Relaxed surfaces of MgNi3O6 (P-1)

Miller indices refer to the conventional cell with roughly a = 4.9 Å, b = 4.9 Å, c = 5.0 Å, alpha = 100.5°, beta = 99.5°, gamma = 119.5°. A slab's termination, or an adsorbate's site, needn't be the most stable one. Unless it was free, the lattice is the bulk crystal's, which may come from another functional.

A (11-2) slab (20 Mg, 60 Ni and 120 O atoms), relaxed in r2SCAN with the first 40 atoms held:
200
Lattice="5.8341 0 0 0.8323 33.5874 0 0 0 23.0393" pbc="T T F"
O 4.451 1.456 11.301
O 4.512 7.045 11.333
O 4.496 9.705 11.314
O 4.867 18.25 11.301
O 4.928 23.839 11.333
O 4.912 26.499 11.314
O 4.814 15.546 11.352
O 5.23 32.339 11.352
Mg 2.78 0.073 11.508
Ni 5.709 0.082 11.464
Ni 5.739 2.859 11.504
O 1.148 4.247 11.522
O 4.52 4.244 11.517
Ni 5.763 5.632 11.535
Mg 2.888 8.418 11.531
O 1.426 12.705 11.474
Ni 6.006 14.052 11.485
Mg 3.196 16.867 11.508
Ni 6.125 16.876 11.464
Ni 6.156 19.653 11.504
O 1.564 21.041 11.522
O 4.936 21.038 11.517
Ni 6.179 22.426 11.535
Mg 3.304 25.212 11.531
O 1.842 29.499 11.474
Ni 6.422 30.846 11.485
Ni 5.793 8.409 11.575
Ni 5.913 11.232 11.554
O 4.658 12.58 11.565
Ni 6.209 25.203 11.575
Ni 6.329 28.026 11.554
O 5.074 29.374 11.565
O 1.156 1.446 11.706
O 1.217 7.035 11.739
O 1.27 9.739 11.687
O 1.588 15.58 11.726
O 1.572 18.24 11.706
O 1.633 23.829 11.739
O 1.686 26.533 11.687
O 2.004 32.374 11.726
O 1.895 7.188 7.117
O 2.087 15.52 7.131
O 2.311 23.982 7.117
O 2.503 32.313 7.131
O 1.733 1.375 7.16
O 1.96 9.815 7.153
O 2.15 18.169 7.16
O 2.376 26.608 7.153
Ni 2.907 0.032 7.446
Ni 2.942 2.836 7.361
O 4.164 4.23 7.367
O 1.803 4.285 7.366
Ni 3.017 5.67 7.358
Ni 3.141 8.459 7.409
O 1.999 12.66 7.442
Ni 3.323 16.826 7.446
Ni 3.358 19.629 7.361
O 4.581 21.023 7.367
O 2.219 21.078 7.366
Ni 3.433 22.463 7.358
Ni 3.557 25.252 7.409
O 2.416 29.453 7.442
Mg 0.205 0.098 7.492
O 4.244 1.356 7.548
Mg 0.415 8.495 7.498
Ni 3.153 11.229 7.465
Ni 3.199 14.061 7.485
Mg 0.621 16.892 7.492
O 4.661 18.149 7.548
Mg 0.831 25.289 7.498
Ni 3.569 28.023 7.465
Ni 3.615 30.855 7.485
O 4.412 7.083 7.562
O 4.468 9.804 7.591
O 4.558 15.412 7.611
O 4.828 23.877 7.562
O 4.884 26.597 7.591
O 4.974 32.205 7.611
O 4.389 12.618 7.713
O 4.806 29.411 7.713
O 3.174 5.648 9.35
O 3.59 22.442 9.35
Ni 4.326 1.464 9.414
O 3.133 2.935 9.358
Mg 1.519 4.252 9.407
Ni 4.416 4.261 9.394
Ni 4.46 7.018 9.437
O 3.254 8.435 9.45
Mg 1.627 12.617 9.434
O 5.918 16.756 9.416
Ni 4.742 18.257 9.414
O 3.55 19.729 9.358
Mg 1.935 21.046 9.407
Ni 4.832 21.054 9.394
Ni 4.876 23.812 9.437
O 3.67 25.228 9.45
Mg 2.044 29.411 9.434
O 6.334 33.549 9.416
O 5.709 8.416 9.458
Ni 4.494 9.818 9.482
O 3.247 11.25 9.48
O 3.322 14.013 9.504
Ni 4.644 15.407 9.472
O 3.41 16.738 9.481
O 6.125 25.21 9.458
Ni 4.91 26.612 9.482
O 3.663 28.044 9.48
O 3.738 30.807 9.504
Ni 5.06 32.201 9.472
O 3.826 33.532 9.481
O 5.735 2.964 9.643
O 5.709 5.62 9.627
Ni 4.503 12.61 9.579
O 5.844 13.921 9.63
O 6.151 19.757 9.643
O 6.125 22.414 9.627
Ni 4.919 29.404 9.579
O 6.26 30.715 9.63
O 5.766 11.227 9.677
O 6.183 28.021 9.677
O 5.793 2.871 13.412
O 5.767 5.528 13.397
O 6.075 11.364 13.41
O 6.152 14.057 13.363
O 6.209 19.665 13.412
O 6.183 22.321 13.397
O 6.491 28.157 13.41
O 6.568 30.851 13.363
O 2.762 11.272 13.536
Ni 1.581 12.675 13.46
O 3.178 28.065 13.536
Ni 1.997 29.468 13.46
O 2.414 0.056 13.59
O 5.793 0.075 13.581
Ni 1.208 1.473 13.602
Ni 1.252 4.231 13.645
Mg 4.149 4.239 13.632
Ni 1.342 7.028 13.625
O 2.674 8.547 13.558
O 6 8.529 13.623
Ni 1.44 9.877 13.567
Mg 4.457 12.668 13.605
O 2.837 14.035 13.56
Ni 1.59 15.466 13.557
O 2.83 16.85 13.59
O 6.209 16.869 13.581
Ni 1.624 18.266 13.602
Ni 1.668 21.024 13.645
Mg 4.565 21.033 13.632
Ni 1.758 23.821 13.625
O 3.09 25.34 13.558
O 6.417 25.323 13.623
Ni 1.857 26.671 13.567
Mg 4.873 29.461 13.605
O 3.253 30.828 13.56
Ni 2.006 32.26 13.557
O 2.494 2.843 13.689
O 2.534 5.556 13.682
O 2.91 19.637 13.689
O 2.951 22.35 13.682
O 1.695 12.667 15.326
O 2.111 29.461 15.326
O 1.526 9.873 15.428
O 1.616 15.481 15.448
O 1.943 26.667 15.428
O 2.033 32.275 15.448
O 1.256 1.408 15.477
O 1.424 7.136 15.492
Mg 5.463 8.393 15.548
Mg 5.669 16.79 15.542
O 1.672 18.202 15.477
O 1.84 23.929 15.492
Mg 5.879 25.187 15.548
Mg 6.085 33.584 15.542
Ni 2.527 0.033 15.631
Ni 2.761 8.459 15.593
Ni 2.885 11.224 15.555
O 4.085 12.625 15.597
Ni 2.932 14.056 15.574
Ni 2.943 16.826 15.631
Ni 3.177 25.253 15.593
Ni 3.301 28.017 15.555
O 4.501 29.419 15.597
Ni 3.348 30.849 15.574
Ni 2.651 2.822 15.681
O 3.865 4.206 15.673
O 1.504 4.262 15.672
Ni 2.726 5.656 15.678
Ni 3.067 19.615 15.681
O 4.281 21 15.673
O 1.92 21.055 15.672
Ni 3.143 22.449 15.678
O 3.773 1.303 15.922
O 3.935 7.116 15.88
O 3.997 9.765 15.908
O 4.124 15.47 15.886
O 4.19 18.097 15.922
O 4.351 23.909 15.88
O 4.413 26.559 15.908
O 4.54 32.264 15.886
